Relaxed surfaces of Nb6Ni16As4Ge3 (R-3m)

Miller indices refer to the conventional cell with roughly a = 8.1 Å, c = 19.8 Å. A slab's termination, or an adsorbate's site, needn't be the most stable one. Unless it was free, the lattice is the bulk crystal's, which may come from another functional.

A (12-32) slab (16 As, 12 Ge, 24 Nb and 64 Ni atoms), relaxed in r2SCAN with the first 45 atoms held:
116
Lattice="11.4054 0 0 -5.6614 12.7392 0 0 0 25.0114" pbc="T T F"
Ni -1.912 5.025 10.769
Ni 1.951 5.05 10.777
Ni -1.23 12.184 10.789
Ni 1.312 12.161 10.781
Ni 4.47 5.937 11.073
Ni 7.011 5.916 11.066
Nb 0.015 1.114 11.348
Ge 2.858 1.27 11.642
As 8.561 1.27 11.642
Ni 3.765 3.426 11.593
Ni 7.668 3.397 11.584
Nb -2.491 7.628 11.638
As 0.028 7.64 11.642
Nb 2.546 7.651 11.646
Ni -3.71 11.854 11.691
Ni 3.793 11.882 11.701
Nb 5.702 1.426 11.937
Ni 6.991 9.343 12.211
Ni 4.45 9.364 12.218
Ni -1.257 3.118 12.503
Ni 1.285 3.096 12.496
Ni -1.896 10.229 12.508
Ni 1.967 10.254 12.516
Nb 0.013 5.392 12.777
As 2.872 5.09 12.919
Ge 8.575 5.09 12.919
As 0.041 11.46 12.919
Ge 5.744 11.46 12.919
Nb 5.731 4.789 13.06
Ni 4.459 7.085 13.342
Ni 7.001 7.062 13.334
Ni -1.885 12.665 13.321
Ni 1.979 12.69 13.33
Ni 1.294 0.817 13.619
Ni 10.159 0.837 13.626
Nb 0.042 8.754 13.901
Ni -3.71 11.037 14.137
Ni 3.793 11.065 14.146
Nb 3.198 2.529 14.191
As 5.716 2.54 14.195
Nb 8.235 2.552 14.199
Ni 1.979 6.755 14.244
As -2.817 8.91 14.195
Ge 2.886 8.91 14.195
Ni -1.924 6.783 14.254
Ni 3.987 0.531 7.515
Ge 2.717 2.484 7.716
As 8.608 2.444 7.804
Nb 5.74 2.472 7.895
As 5.739 8.594 7.923
Ge 0.021 8.993 7.909
As 5.661 12.213 8.198
Nb -0.026 2.106 8.32
Ni -4.057 10.345 8.307
Ni 4.072 10.293 8.321
Ni -1.246 4.426 8.409
Ni 1.254 4.385 8.415
Ni -1.266 10.982 8.511
Ni 1.422 10.828 8.599
Ni 5.877 0.1 8.756
Nb 5.715 6.158 8.887
Ni 3.822 4.154 9.011
As 2.867 6.31 8.993
Ge -2.801 6.368 8.998
Ni 2.012 8.436 8.999
Ni -1.959 8.522 8.997
Ni 7.63 4.251 9.055
Nb 2.314 0.001 9.191
Nb 8.886 -0.001 9.151
Nb 0.017 6.557 9.311
Ni 4.362 1.741 9.735
Ni 7.071 1.825 9.78
Ni 4.454 8.192 9.941
Ni 7.016 8.153 9.923
Ni 1.93 2.57 9.99
Ni 9.509 2.582 10.021
As -2.816 10.175 10.319
Nb 5.729 10.503 10.271
Ge 5.714 3.843 10.381
Ge 2.903 10.139 10.362
As 0.019 3.85 10.45
Nb 0.036 9.911 10.556
Ni 1.277 4.245 14.745
Ni -1.259 4.252 14.748
Nb 5.728 9.196 14.738
Ni -1.245 10.732 14.989
Ni 1.32 10.7 14.99
Ni 3.85 5.169 15.125
Ni 7.606 5.195 15.138
Nb 5.711 0.225 15.212
As 5.729 6.58 15.479
Nb 5.774 12.354 15.496
Ge 2.867 0.121 15.559
As 8.588 0.159 15.569
Ge 0.027 6.467 15.604
Ni 1.271 1.957 15.931
Ni 10.194 1.988 15.914
Ni 3.716 7.692 15.973
Ni 7.762 7.695 15.962
Ni -1.286 8.476 16.115
Ni 1.386 8.451 16.104
Nb 5.745 3.841 16.277
Nb -3.273 10.231 16.497
Nb 3.367 10.245 16.491
Ni -1.952 5.902 16.594
Ni 2.011 5.904 16.573
Ni 4.37 1.761 16.716
Ni 7.071 1.783 16.743
As 2.857 3.689 16.765
Ge 8.595 3.693 16.783
Nb 0.01 3.951 16.813
Ni -1.188 11.95 17.09
Ni 1.314 11.995 17.073
Ni -4.264 12.526 17.431
Ni 4.425 12.562 17.417
As 5.745 10.378 17.489

A (20-25) slab (16 As, 12 Ge, 24 Nb and 64 Ni atoms), relaxed in r2SCAN with the first 45 atoms held:
116
Lattice="8.0746 0 0 -4.0373 17.5624 0 0 0 24.9624" pbc="T T F"
Ni 0 0.564 10.521
Ni -1.289 6.378 10.601
Ni 1.289 6.378 10.601
Ni 0 12.244 10.634
Ni 4.037 15.495 10.866
Ge 0 8.281 11.033
As 4.037 8.281 11.033
Ge -2.019 17.063 11.033
Ge 2.019 17.063 11.033
Ni 4.037 1.067 11.201
Ni 0 4.319 11.433
Ni -1.289 10.184 11.466
Ni 1.289 10.184 11.466
Ni 0 15.998 11.546
Nb 4.037 10.73 11.623
Ni 4.037 3.546 11.762
Nb 1.789 2.213 11.92
Nb 6.286 2.213 11.92
Ni -2.249 12.592 12.061
Ni 2.249 12.592 12.061
As 2.019 5.051 12.341
As 6.056 5.051 12.341
As 0 13.832 12.341
Ni -2.249 15.072 12.621
Ni 2.249 15.072 12.621
Nb 2.248 7.889 12.762
Nb 5.826 7.889 12.762
Ni 0 6.556 12.92
Ni 0 11.666 13.137
Nb 4.037 16.934 13.06
Ni 4.037 5.783 13.25
Ni -1.289 17.48 13.216
Ni 1.289 17.48 13.216
Ni 0 9.034 13.481
As 0 1.82 13.649
Ge 4.037 1.82 13.649
Ge -2.019 10.602 13.649
Ge 2.019 10.602 13.649
Ni 4.037 12.169 13.817
Ni 0 15.42 14.048
Ni 2.748 3.723 14.082
Ni 5.326 3.723 14.082
Nb 0 4.269 14.238
Ni 4.037 9.537 14.161
Ni 4.037 14.647 14.378
Ni -1.706 10.576 7.657
Ni 1.706 10.576 7.657
Nb 1.934 3.202 7.873
Nb 6.141 3.202 7.873
As 0 14.939 7.895
Ni 0 1.233 8.11
Ni -2.763 12.752 8.059
Ni 2.763 12.752 8.059
Ni 4.037 4.759 8.171
Ni 4.037 7.351 8.203
Nb 0 12.426 8.189
Ge 1.993 6.085 8.263
Ge 6.081 6.085 8.263
Ge 4.037 14.707 8.433
Ni 4.037 10.422 8.498
Ni 0 7.517 8.691
Ni 0 4.898 8.806
Ni -2.727 16.623 8.822
Ni 2.727 16.623 8.822
Nb 0 17.163 9.118
Ni 2.125 1.286 9.344
Ni 5.95 1.286 9.344
Ni 4.037 2.647 9.266
Nb 2.21 8.709 9.313
Nb 5.865 8.709 9.313
Ni 0 9.993 9.26
As 0 2.759 9.788
As -2.181 11.55 9.84
As 2.181 11.55 9.84
Ni 2.22 4.083 10.037
Ni 5.855 4.083 10.037
Nb -1.695 14.392 10.019
Nb 1.695 14.392 10.019
Ni 4.037 13.115 10.395
Nb 4.037 5.867 10.491
Nb -1.673 13.261 14.627
Nb 1.673 13.261 14.627
Ni 1.785 6.107 14.668
Ni 6.289 6.107 14.668
As 4.037 7.357 14.946
As -2.102 16.122 14.858
As 2.102 16.122 14.858
Ni -1.827 8.593 15.162
Ni 1.827 8.593 15.162
Nb 1.786 1.461 15.438
Nb 6.288 1.461 15.438
Ni 4.037 0.162 15.498
Nb 0 10.524 15.706
Ni 4.037 5.174 15.831
Ni 2.737 10.991 15.869
Ni 5.338 10.991 15.869
Ni 4.037 2.621 15.957
Ni 4.037 16.727 15.957
Ge 4.037 12.871 16.244
Ge 2.026 4.102 16.396
Ge 6.048 4.102 16.396
Ni 0 5.612 16.44
Nb 0 15.354 16.529
Ni -2.63 14.703 16.586
Ni 2.63 14.703 16.586
Ni 0 3.028 16.654
Ni 0 8.023 16.719
Ni 4.037 8.932 16.677
As 0 12.857 16.775
Nb 2.212 6.833 16.956
Nb 5.863 6.833 16.956
Ni -1.858 17.137 17.028
Ni 1.858 17.137 17.028
As 0 0.854 17.504
As -1.856 9.435 17.455
As 1.856 9.435 17.455

A (10-17) slab (16 As, 12 Ge, 24 Nb and 64 Ni atoms), relaxed in r2SCAN with the first 46 atoms held:
116
Lattice="8.0746 0 0 -4.0373 17.5892 0 0 0 24.9236" pbc="T T F"
Nb 0 2.454 10.44
Ni 2.748 1.896 10.543
Ni 5.326 1.896 10.543
Ni 4.037 7.734 10.518
Ni 0 13.622 10.632
Ni 4.037 10.4 10.851
As 0 0 11.005
Ge 4.037 0 11.005
As -2.019 8.795 11.005
As 2.019 8.795 11.005
Ni 0 7.189 11.158
Ni 4.037 3.967 11.377
Ni 0 9.855 11.491
Ni -1.289 15.693 11.466
Ni 1.289 15.693 11.466
Nb 4.037 15.135 11.57
Ni 0 4.721 11.761
Nb 2.248 6.067 11.894
Nb 5.826 6.067 11.894
Ni -2.249 13.273 12.008
Ni 2.249 13.273 12.008
Ge 2.019 3.243 12.31
Ge 6.056 3.243 12.31
As 0 12.038 12.31
Ni -2.249 10.803 12.613
Ni 2.249 10.803 12.613
Nb 1.789 0.42 12.727
Nb 6.286 0.42 12.727
Ni 4.037 1.766 12.86
Nb 4.037 8.941 13.051
Ni 0 14.221 13.13
Ni 0 2.519 13.244
Ni -1.289 8.383 13.155
Ni 1.289 8.383 13.155
Ni 0 16.887 13.463
Ge 0 6.487 13.616
As 4.037 6.487 13.616
As -2.019 15.281 13.616
As 2.019 15.281 13.616
Ni 4.037 13.676 13.77
Ni 0 10.454 13.989
Ni 1.289 4.591 14.078
Ni 6.785 4.591 14.078
Ni 4.037 16.342 14.103
Nb 4.037 4.032 14.181
Ni 4.037 11.208 14.373
Ni -1.708 15.271 7.623
Ni 1.708 15.271 7.623
Nb 2.118 5.049 7.856
Nb 5.956 5.049 7.856
As 0 10.899 7.863
Ni -2.743 13.073 8.005
Ni 2.743 13.073 8.005
Ni 0 3.564 8.099
Ni 4.037 7.061 8.073
Ni 0 0.919 8.168
As 2.048 2.161 8.231
As 6.027 2.161 8.231
Nb 0 13.42 8.157
Ge 4.037 11.143 8.405
Ni 4.037 15.374 8.519
Ni 4.037 0.676 8.649
Ni 4.037 3.394 8.806
Ni 2.729 9.233 8.808
Ni 5.346 9.233 8.808
Nb 0 8.682 9.092
Ni 0 5.631 9.23
Ni 1.918 6.993 9.303
Ni 6.156 6.993 9.303
Ni 0 15.814 9.251
Nb -2.216 17.137 9.294
Nb 2.216 17.137 9.294
As 4.037 5.543 9.757
Ge -2.16 14.325 9.791
Ge 2.16 14.325 9.791
Ni 1.816 4.228 10.046
Ni 6.259 4.228 10.046
Nb -1.698 11.476 9.985
Nb 1.698 11.476 9.985
Ni 4.037 12.772 10.334
Ni 2.258 2.198 14.594
Ni 5.817 2.198 14.594
Nb -1.678 12.61 14.6
Nb 1.678 12.61 14.6
Ge -2.078 9.734 14.84
Ge 2.078 9.734 14.84
As 0 0.934 14.917
Ni -1.847 17.307 15.129
Ni 1.847 17.307 15.129
Nb 2.256 6.862 15.405
Nb 5.819 6.862 15.405
Ni 0 8.199 15.439
Nb 0 15.353 15.668
Ni 0 3.116 15.77
Ni -2.751 14.903 15.832
Ni 2.751 14.903 15.832
Ni 0 5.748 15.943
Ni 4.037 9.141 15.921
Ge 4.037 13.006 16.216
Ni 4.037 2.671 16.394
As 2.01 4.208 16.356
As 6.065 4.208 16.356
Nb 0 10.539 16.507
Ni 4.037 5.273 16.62
Ni 2.628 11.169 16.564
Ni 5.446 11.169 16.564
Ni 4.037 0.247 16.656
As 0 13.031 16.747
Ni 4.037 16.968 16.664
Nb 1.845 1.481 16.907
Nb 6.229 1.481 16.907
Ni -1.853 8.732 17.012
Ni 1.853 8.732 17.012
Ge -1.86 16.428 17.423
Ge 1.86 16.428 17.423
As 4.037 7.459 17.473
